Relaxed structures: Sn2Sb2Te5

One point defect at a time was put into Sn2Sb2Te5: Te vacancy (next to 3 Sb); H interstitial. The perfect cell has 36 atoms. Its lattice was held, and the atoms relaxed.

Sn2Sb2Te5 (P-3m1), relaxed in rev-vdW-DF2 (VASP):
{"group": "P-3m1", "cell": {"a": 4.398, "c": 17.5}, "sites": [["Sb", "2c", 0, 0, 0.3278], ["Sn", "2d", "1/3", "2/3", 0.1088], ["Te", "1a", 0, 0, 0], ["Te", "2d", "1/3", "2/3", 0.4224], ["Te", "2d", "1/3", "2/3", 0.785]]}

A neutral Te vacancy (next to 3 Sb) in Sn2Sb2Te5 (P-3m1), 36-atom cell, relaxed in r2SCAN+rVV10 (VASP):
{"group": "P3m1", "cell": {"a": 8.741, "c": 17.692}, "sites": [["Sb", "1b", "1/3", "2/3", 0.3234], ["Sb", "1b", "1/3", "2/3", 0.6722], ["Sb", "3d", 0.3181, 0.1591, 0.327], ["Sb", "3d", 0.3321, 0.166, 0.6762], ["Sn", "1a", 0, 0, 0.106], ["Sn", "1c", "2/3", "1/3", 0.891], ["Sn", "3d", 0.1675, 0.335, 0.8932], ["Sn", "3d", 0.502, 0.0041, 0.109], ["Te", "1a", 0, 0, 0.7886], ["Te", "1b", "1/3", "2/3", 0.0006], ["Te", "1c", "2/3", "1/3", 0.2156], ["Te", "1c", "2/3", "1/3", 0.5837], ["Te", "3d", 0.0012, 0.5006, 0.7877], ["Te", "3d", 0.165, 0.33, 0.5819], ["Te", "3d", 0.1664, 0.3328, 0.2108], ["Te", "3d", 0.335, 0.1675, 0.9999], ["Te", "3d", 0.5028, 0.0056, 0.4129]]}

A neutral Te vacancy (next to 3 Sb) in Sn2Sb2Te5 (P-3m1), 36-atom cell, relaxed in rev-vdW-DF2 (VASP):
{"group": "P3m1", "cell": {"a": 8.796, "c": 17.5}, "sites": [["Sb", "1b", "1/3", "2/3", 0.3292], ["Sb", "1b", "1/3", "2/3", 0.6672], ["Sb", "3d", 0.3176, 0.1588, 0.3296], ["Sb", "3d", 0.3322, 0.1661, 0.6708], ["Sn", "1a", 0, 0, 0.1083], ["Sn", "1c", "2/3", "1/3", 0.8896], ["Sn", "3d", 0.1673, 0.3347, 0.8904], ["Sn", "3d", 0.5017, 0.0034, 0.1089], ["Te", "1a", 0, 0, 0.7857], ["Te", "1b", "1/3", "2/3", 0.0025], ["Te", "1c", "2/3", "1/3", 0.2234], ["Te", "1c", "2/3", "1/3", 0.5769], ["Te", "3d", 0.0005, 0.5003, 0.7848], ["Te", "3d", 0.1646, 0.3291, 0.5754], ["Te", "3d", 0.1667, 0.3334, 0.2161], ["Te", "3d", 0.3341, 0.1671, 0.0013], ["Te", "3d", 0.5017, 0.0034, 0.4208]]}

A neutral H interstitial in Sn2Sb2Te5 (P-3m1), 36-atom cell, relaxed in r2SCAN+rVV10 (VASP):
37
Lattice="8.7407 0 0 -4.3703 7.5697 0 0 0 17.6921" pbc="T T T"
Sn 0.044 2.494 1.863
Sn 4.414 2.498 1.897
Sn -2.152 6.286 1.884
Sn 2.24 6.286 1.884
Te 2.232 1.22 3.713
Te 6.596 1.22 3.713
Te 0.044 4.979 3.721
Te 4.414 5.017 3.727
Sb 0.044 7.44 5.617
Sb -2.135 3.734 5.728
Sb 2.222 3.734 5.728
Sb -4.327 7.518 5.691
Te -2.13 6.275 7.314
Te 2.217 6.275 7.314
Te 0.044 2.495 7.352
Te 4.414 2.465 7.403
H 4.414 3.787 8.828
Te 0.044 5.073 10.318
Te 4.414 5.11 10.272
Te 2.218 1.295 10.355
Te 6.61 1.295 10.355
Sb -2.135 3.837 11.943
Sb 2.222 3.837 11.943
Sb 4.414 0.053 11.978
Sb 0.044 0.129 12.053
Te 0.044 2.589 13.949
Te 4.414 2.551 13.943
Te -2.145 6.349 13.957
Te 2.232 6.349 13.957
Sn 2.24 1.285 15.788
Sn 6.588 1.285 15.788
Sn 0.044 5.075 15.806
Sn 4.414 5.071 15.773
Te 4.414 0.002 17.677
Te -2.14 3.785 17.681
Te 2.227 3.785 17.681
Te -4.327 7.565 17.684

A neutral H interstitial in Sn2Sb2Te5 (P-3m1), 36-atom cell, relaxed in rev-vdW-DF2 (VASP):
37
Lattice="8.7956 0 0 -4.3978 7.6172 0 0 0 17.5001" pbc="T T T"
Sn 0.044 2.493 1.838
Sn 4.442 2.523 1.92
Sn -2.169 6.327 1.883
Sn 2.257 6.327 1.883
Te 2.243 1.227 3.739
Te 6.64 1.227 3.739
Te 0.044 5.007 3.726
Te 4.442 5.054 3.752
Sb 0.044 7.444 5.598
Sb -2.148 3.753 5.723
Sb 2.236 3.753 5.723
Sb -4.354 7.57 5.719
Te -2.145 6.305 7.35
Te 2.233 6.305 7.35
Te 4.442 2.437 7.356
Te 0.044 2.513 7.386
H 4.442 3.808 8.739
Te 2.233 1.312 10.129
Te 6.65 1.312 10.129
Te 0.044 5.104 10.093
Te 4.442 5.181 10.123
Sb 4.442 0.047 11.76
Sb -2.148 3.865 11.755
Sb 2.236 3.865 11.755
Sb 0.044 0.173 11.881
Te 4.442 2.563 13.726
Te -2.156 6.39 13.739
Te 2.244 6.39 13.739
Te 0.044 2.611 13.751
Sn 2.257 1.292 15.594
Sn 6.627 1.292 15.594
Sn 0.044 5.125 15.641
Sn 4.442 5.094 15.559
Te 4.442 0.007 17.492
Te -2.158 3.809 17.489
Te 2.246 3.809 17.489
Te -4.354 7.611 17.486
